Relaxed structures: Fd-3m Fe3O4(110) on Pm-3m NiAl(110)

1 cell of Fe3O4(110) on 4 of NiAl(110), with [1-10] along [001]; the film is strained by −3.0% and −3.0% in the plane and +3.3% along its normal. The learned potential PET-MAD placed the film on the substrate, for up to three pairs of terminations. DFT then relaxed up to 6 Å on each side of the interface, with the rest of the substrate held and the rest of the film rigid, and the same atoms of each slab alone.

The interface (24 Al, 24 Fe, 24 Ni and 32 O atoms), relaxed in r2SCAN+rVV10:
104
Lattice="5.7145 0 0 0 8.0815 0 0 0 36" pbc="T T F"
Al 1.428 0.004 6.543
Al 4.285 0.004 6.543
Al 1.428 4.044 6.543
Al 4.285 4.044 6.543
Ni 0 2.023 6.681
Ni 2.857 2.023 6.681
Ni 0 6.063 6.681
Ni 2.857 6.063 6.681
Al 1.428 2.02 8.603
Al 4.285 2.02 8.603
Al 1.428 6.061 8.603
Al 4.285 6.061 8.603
Ni 2.856 0 8.658
Ni 5.714 0 8.658
Ni 2.856 4.04 8.658
Ni 5.714 4.04 8.658
Al 1.428 0 10.635
Al 4.285 0 10.635
Ni 0 2.02 10.626
Ni 2.857 2.02 10.626
Al 1.428 4.041 10.635
Al 4.285 4.041 10.635
Ni 0 6.061 10.626
Ni 2.857 6.061 10.626
Ni 0 0.001 12.654
Al 1.432 2.018 12.676
Al 4.282 2.018 12.676
Ni 0 4.034 12.654
Ni 2.857 4.045 12.653
Al 1.425 6.059 12.676
Al 4.29 6.059 12.676
Ni 2.857 8.078 12.656
Al 1.427 4.036 14.644
Al 4.287 4.036 14.644
Al 1.428 8.077 14.644
Al 4.287 8.077 14.645
Ni 5.714 2.006 14.738
Ni 2.857 6.064 14.734
Ni 2.858 2.03 14.765
Ni 0.001 6.042 14.767
Ni 0.002 0.015 16.564
Ni 0 3.989 16.559
Ni 2.857 4.081 16.554
Ni 2.857 8.054 16.557
Al 1.468 2.029 16.867
Al 4.246 2.027 16.873
Al 1.391 6.043 16.868
Al 4.323 6.045 16.868
Fe 1.445 8.078 18.715
Fe 4.285 8.068 18.725
O 1.464 1.973 18.755
O 4.25 1.97 18.758
Fe 2.859 4.866 18.85
O 1.4 6.094 18.761
O 4.317 6.089 18.758
Fe 0 3.181 18.867
O 2.867 0.03 20.221
O 0.004 8.056 20.211
Fe 2.849 1.977 20.279
Fe 0.018 6.088 20.257
O 2.845 3.933 20.426
O 5.713 4.124 20.436
Fe 5.71 0.945 21.808
O 1.484 2.04 21.822
O 4.213 2.044 21.84
O 4.377 6.04 21.82
O 1.368 6.055 21.806
Fe 2.871 7.131 21.809
Fe 1.431 4.049 21.892
Fe 4.275 4.038 21.869
O 2.854 4.028 23.33
O 5.71 4.049 23.313
O 0 0.004 23.422
O 2.856 0.009 23.407
Fe 2.849 2.012 23.351
Fe 0.011 6.07 23.35
Fe 1.427 0.007 24.88
Fe 4.285 0.007 24.88
O 1.482 1.989 24.88
O 4.231 1.989 24.88
Fe 5.713 3.038 24.88
Fe 2.856 5.058 24.88
O 1.373 6.106 24.88
O 4.339 6.106 24.88
O 2.856 0.045 26.343
O 5.713 8.05 26.343
Fe 2.856 2.027 26.401
Fe 5.713 6.068 26.401
O 2.856 4.01 26.458
O 5.713 4.086 26.458
Fe 5.713 1.017 27.922
O 1.482 2.066 27.922
O 4.231 2.066 27.922
Fe 1.427 4.048 27.922
Fe 4.285 4.048 27.922
O 1.373 6.03 27.922
O 4.339 6.03 27.922
Fe 2.856 7.078 27.922
Fe 2.856 2.027 29.442
O 2.856 4.01 29.385
O 5.713 4.086 29.385
Fe 5.713 6.068 29.442
O 2.856 0.045 29.5
O 5.713 8.05 29.5

The strained slab of Fd-3m Fe3O4(110) alone (24 Fe and 32 O atoms), relaxed in r2SCAN+rVV10:
56
Lattice="5.7145 0 0 0 8.0815 0 0 0 24" pbc="T T F"
O 1.529 1.833 6.568
O 4.213 1.832 6.557
O 1.336 6.225 6.566
O 4.365 6.222 6.56
Fe 1.434 8.072 6.728
Fe 4.284 8.067 6.72
Fe 0.013 2.783 6.92
Fe 2.85 5.273 6.919
Fe 2.885 2.049 8.007
Fe 5.7 6.008 8.005
O 2.857 0.068 8.188
O 2.859 3.972 8.241
O 5.711 4.086 8.241
O 0.005 7.988 8.185
O 4.208 2.044 9.645
O 4.363 6.012 9.646
Fe 0.007 0.977 9.69
O 1.529 2.051 9.68
Fe 1.43 4.028 9.712
Fe 4.286 4.029 9.745
O 1.33 6.004 9.679
Fe 2.851 7.079 9.69
Fe 2.864 1.997 11.191
O 0.004 4.027 11.168
O 2.855 4.029 11.167
Fe 5.706 6.057 11.188
O 2.864 8.06 11.286
O 5.71 8.076 11.284
O 1.483 1.969 12.732
O 4.232 1.969 12.732
Fe 0 3.017 12.732
Fe 2.857 5.038 12.732
O 1.375 6.086 12.732
O 4.34 6.086 12.732
Fe 1.429 8.068 12.732
Fe 4.286 8.068 12.732
O 2.857 0.025 14.195
O 0 8.03 14.195
Fe 2.857 2.007 14.253
O 2.857 3.989 14.31
O 0 4.066 14.31
Fe 0 6.048 14.253
Fe 0 0.997 15.774
O 1.483 2.045 15.774
O 4.232 2.045 15.774
Fe 1.429 4.027 15.774
Fe 4.286 4.027 15.774
O 1.375 6.01 15.774
O 4.34 6.01 15.774
Fe 2.857 7.058 15.774
O 2.857 3.989 17.237
O 0 4.066 17.237
Fe 2.857 2.007 17.295
Fe 0 6.048 17.295
O 2.857 0.025 17.352
O 0 8.03 17.352

The interface (24 Al, 24 Fe, 24 Ni and 32 O atoms), relaxed in r2SCAN+rVV10:
104
Lattice="5.7145 0 0 0 8.0815 0 0 0 35.84" pbc="T T F"
Al 1.428 0.004 6.536
Al 4.285 0.004 6.536
Al 1.428 4.044 6.536
Al 4.285 4.044 6.536
Ni 0 2.023 6.674
Ni 2.857 2.023 6.674
Ni 0 6.063 6.674
Ni 2.857 6.063 6.674
Al 1.428 2.02 8.596
Al 4.285 2.02 8.596
Al 1.428 6.061 8.596
Al 4.285 6.061 8.596
Ni 2.856 0 8.651
Ni 5.714 0 8.651
Ni 2.856 4.04 8.651
Ni 5.714 4.04 8.651
Al 1.428 0 10.628
Al 4.285 0 10.628
Ni 0 2.02 10.619
Ni 2.857 2.02 10.619
Al 1.428 4.041 10.628
Al 4.285 4.041 10.628
Ni 0 6.061 10.619
Ni 2.857 6.061 10.619
Ni 2.873 0.004 12.646
Ni 5.699 0.005 12.647
Ni 0.015 4.042 12.646
Ni 2.842 4.042 12.646
Al 1.429 2.023 12.674
Al 4.286 2.024 12.675
Al 1.429 6.064 12.669
Al 4.286 6.065 12.669
Al 1.429 0.007 14.58
Al 4.286 4.045 14.58
Al 4.286 0.011 14.671
Ni 0.001 2.027 14.749
Al 1.429 4.043 14.669
Ni 0 6.068 14.739
Ni 2.857 6.068 14.738
Ni 2.857 2.027 14.75
Ni 0.117 0.024 16.504
Ni 2.743 0.023 16.504
Ni 2.971 4.036 16.503
Ni 5.601 4.035 16.503
Al 1.429 5.923 16.878
Al 4.286 6.214 16.875
Al 4.286 1.908 16.957
Al 1.43 2.155 16.964
Fe 4.275 4.157 18.627
Fe 1.442 7.986 18.629
O 4.289 6.025 18.677
O 1.428 6.117 18.679
O 1.437 1.899 18.761
O 4.283 2.154 18.756
O 0.076 0.051 20.245
O 2.792 0.052 20.222
Fe 2.869 2.031 20.21
Fe 5.711 2.026 20.184
O 2.925 4.005 20.216
O 5.639 4.005 20.247
Fe 1.429 5.085 20.226
Fe 4.288 7.053 20.227
Fe 1.431 -0.001 21.741
O 1.424 1.994 21.672
O 4.299 2.049 21.674
Fe 4.293 4.056 21.74
O 1.436 6.08 21.816
O 4.276 6.061 21.815
O 2.931 4.064 23.247
Fe 4.292 1.077 23.257
Fe 1.434 2.964 23.257
O 5.651 4.059 23.295
Fe 2.858 6.065 23.295
Fe 5.711 6.056 23.252
O 0.074 8.06 23.293
O 2.793 8.062 23.251
O 4.289 6.022 24.732
O 1.431 6.099 24.732
Fe 1.431 -0.001 24.789
O 1.431 1.982 24.847
O 4.289 2.058 24.847
Fe 4.289 4.04 24.789
O 0.057 0.038 26.31
O 2.806 0.038 26.31
Fe 0.003 2.02 26.31
Fe 2.86 2.02 26.31
O 2.914 4.002 26.31
O 5.663 4.002 26.31
Fe 1.431 5.051 26.31
Fe 4.289 7.071 26.31
Fe 1.431 -0.001 27.831
O 1.431 1.982 27.773
O 4.289 2.058 27.773
Fe 4.289 4.04 27.831
O 4.289 6.022 27.889
O 1.431 6.099 27.889
Fe 4.289 1.01 29.352
Fe 1.431 3.03 29.352
O 2.914 4.079 29.352
O 5.663 4.079 29.352
Fe 0.003 6.061 29.352
Fe 2.86 6.061 29.352
O 0.057 8.043 29.352
O 2.806 8.043 29.352

The strained slab of Fd-3m Fe3O4(110) alone (24 Fe and 32 O atoms), relaxed in r2SCAN+rVV10:
56
Lattice="5.7145 0 0 0 8.0815 0 0 0 24" pbc="T T F"
O 4.284 6.007 6.711
O 1.423 6.126 6.721
O 1.44 1.702 6.785
O 4.294 2.352 6.792
Fe 4.291 4.25 6.899
Fe 1.437 7.885 6.894
Fe 0.011 2.026 8.056
Fe 2.866 2.027 8.066
Fe 1.438 5.164 8.215
Fe 4.293 6.968 8.21
O 0.015 0.044 8.294
O 2.857 0.043 8.296
O 2.876 4.01 8.299
O 5.711 4.013 8.298
O 1.434 2.005 9.635
O 4.291 2.06 9.634
Fe 1.435 0.037 9.724
Fe 4.293 4.018 9.737
O 4.294 6.007 9.848
O 1.436 6.129 9.849
Fe 4.293 1.099 11.23
Fe 1.435 2.965 11.229
O 2.92 4.078 11.296
O 5.664 4.078 11.298
Fe 0.005 6.077 11.283
Fe 2.866 6.078 11.284
O 0.072 8.074 11.294
O 2.8 8.075 11.292
O 4.292 6.036 12.732
O 1.435 6.112 12.732
Fe 1.435 0.013 12.789
O 1.435 1.995 12.847
O 4.292 2.071 12.847
Fe 4.292 4.054 12.789
O 0.06 0.051 14.31
O 2.81 0.051 14.31
Fe 0.006 2.033 14.31
Fe 2.864 2.033 14.31
O 2.918 4.015 14.31
O 5.667 4.015 14.31
Fe 1.435 5.064 14.31
Fe 4.292 7.084 14.31
Fe 1.435 0.013 15.831
O 1.435 1.995 15.774
O 4.292 2.071 15.774
Fe 4.292 4.054 15.831
O 4.292 6.036 15.889
O 1.435 6.112 15.889
Fe 4.292 1.023 17.352
Fe 1.435 3.043 17.352
O 2.918 4.092 17.352
O 5.667 4.092 17.352
Fe 0.006 6.074 17.352
Fe 2.864 6.074 17.352
O 0.06 8.056 17.352
O 2.81 8.056 17.352

The interface (24 Al, 24 Fe, 24 Ni and 32 O atoms), relaxed in r2SCAN+rVV10:
104
Lattice="5.7145 0 0 0 8.0815 0 0 0 38.4" pbc="T T F"
Al 1.428 0.004 7.11
Al 4.285 0.004 7.11
Al 1.428 4.044 7.11
Al 4.285 4.044 7.11
Ni 0 2.023 7.248
Ni 2.857 2.023 7.248
Ni 0 6.063 7.248
Ni 2.857 6.063 7.248
Ni 2.856 0 9.225
Ni 5.714 0 9.225
Al 1.428 2.02 9.17
Al 4.285 2.02 9.17
Ni 2.856 4.04 9.225
Ni 5.714 4.04 9.225
Al 1.428 6.061 9.17
Al 4.285 6.061 9.17
Al 1.428 0 11.202
Al 4.285 0 11.202
Ni 0 2.02 11.193
Ni 2.857 2.02 11.193
Al 1.428 4.041 11.202
Al 4.285 4.041 11.202
Ni 0 6.061 11.193
Ni 2.857 6.061 11.193
Al 1.431 2.016 13.241
Al 4.287 2.013 13.23
Ni 0.003 4.039 13.224
Ni 2.858 4.039 13.225
Al 1.43 6.056 13.245
Al 4.287 6.057 13.233
Ni 0.019 8.076 13.233
Ni 2.841 8.075 13.233
Al 1.43 4.026 15.231
Al 4.29 4.027 15.207
Al 4.288 8.065 15.171
Ni 0.002 2.007 15.278
Ni 2.86 2.008 15.285
Ni 0.003 6.043 15.29
Ni 2.859 6.043 15.29
Al 1.431 8.064 15.279
Ni 0.002 4.02 17.124
Ni 2.864 4.025 17.118
Ni 2.981 8.059 17.101
Ni 5.598 8.059 17.101
Al 1.429 1.898 17.396
Al 4.29 2.039 17.387
Al 4.29 6.008 17.41
Al 1.433 6.13 17.433
Fe 1.431 3.974 19.138
O 1.445 2.087 19.186
O 1.436 6.039 19.227
Fe 2.954 6.189 20.548
Fe 5.634 6.191 20.545
O 0.078 4.199 20.618
O 2.804 4.201 20.613
Fe 1.444 1.034 20.701
Fe 4.298 3.129 20.706
O 2.932 8.077 20.717
O 5.668 8.079 20.714
Fe 4.302 0.083 22.081
Fe 1.445 4.146 22.139
O 1.445 6.079 22.089
O 4.3 6.149 22.075
O 4.304 2.046 22.224
O 1.446 2.147 22.228
Fe 1.447 7.069 23.649
O 2.952 0.077 23.668
O 5.656 0.078 23.663
Fe 0.022 2.071 23.686
Fe 2.872 2.07 23.684
O 0.079 4.069 23.678
O 2.813 4.069 23.678
Fe 4.304 5.173 23.658
O 4.305 2.044 25.133
O 1.448 2.121 25.133
Fe 4.305 0.062 25.19
Fe 1.448 4.103 25.19
O 1.448 6.085 25.248
O 4.305 6.161 25.248
O 2.931 0.024 26.711
O 5.68 0.024 26.711
Fe 1.448 1.072 26.711
Fe 4.305 3.093 26.711
O 0.073 4.141 26.711
O 2.823 4.141 26.711
Fe 0.019 6.123 26.711
Fe 2.877 6.123 26.711
Fe 4.305 0.062 28.232
Fe 1.448 4.103 28.232
O 1.448 6.085 28.175
O 4.305 6.161 28.175
O 4.305 2.044 28.29
O 1.448 2.121 28.29
O 2.931 0.1 29.753
O 5.68 0.1 29.753
Fe 0.019 2.083 29.753
Fe 2.877 2.083 29.753
O 0.073 4.065 29.753
O 2.823 4.065 29.753
Fe 4.305 5.113 29.753
Fe 1.448 7.133 29.753
O 4.305 2.044 31.217
Fe 4.305 0.062 31.274
O 4.305 6.161 31.332

The strained slab of Fd-3m Fe3O4(110) alone (24 Fe and 32 O atoms), relaxed in r2SCAN+rVV10:
56
Lattice="5.7145 0 0 0 8.0815 0 0 0 25.6" pbc="T T F"
O 1.5 2.226 6.697
O 1.5 5.907 6.788
Fe 1.498 3.988 6.87
Fe 1.499 1.131 8.115
Fe 0.089 6.228 8.125
Fe 2.904 6.231 8.13
O 0.086 4.225 8.206
O 2.901 4.226 8.212
O 0.034 0.019 8.286
O 2.963 0.02 8.296
Fe 4.352 3.226 8.629
Fe 4.366 0.045 9.641
O 4.351 6.156 9.637
Fe 1.487 4.107 9.716
O 1.497 6.053 9.708
O 1.491 2.122 9.788
O 4.356 1.956 9.925
Fe 4.348 5.133 11.209
O 3.002 0.035 11.29
O 5.707 0.029 11.268
Fe 0.105 2.022 11.31
Fe 2.886 2.017 11.287
O 0.125 4.028 11.292
O 2.853 4.022 11.311
Fe 1.497 7.03 11.272
O 4.353 1.984 12.742
O 1.496 2.061 12.742
Fe 4.353 0.002 12.8
Fe 1.496 4.043 12.8
O 1.496 6.025 12.857
O 4.353 6.102 12.857
Fe 1.496 1.012 14.321
Fe 4.353 3.033 14.321
O 0.121 4.081 14.321
O 2.871 4.081 14.321
Fe 0.067 6.063 14.321
Fe 2.925 6.063 14.321
O 0.013 8.046 14.321
O 2.979 8.046 14.321
Fe 4.353 0.002 15.842
Fe 1.496 4.043 15.842
O 1.496 6.025 15.784
O 4.353 6.102 15.784
O 4.353 1.984 15.899
O 1.496 2.061 15.899
O 0.013 0.041 17.363
O 2.979 0.041 17.363
Fe 0.067 2.023 17.363
Fe 2.925 2.023 17.363
O 0.121 4.005 17.363
O 2.871 4.005 17.363
Fe 4.353 5.053 17.363
Fe 1.496 7.074 17.363
O 4.353 1.984 18.826
Fe 4.353 0.002 18.884
O 4.353 6.102 18.941
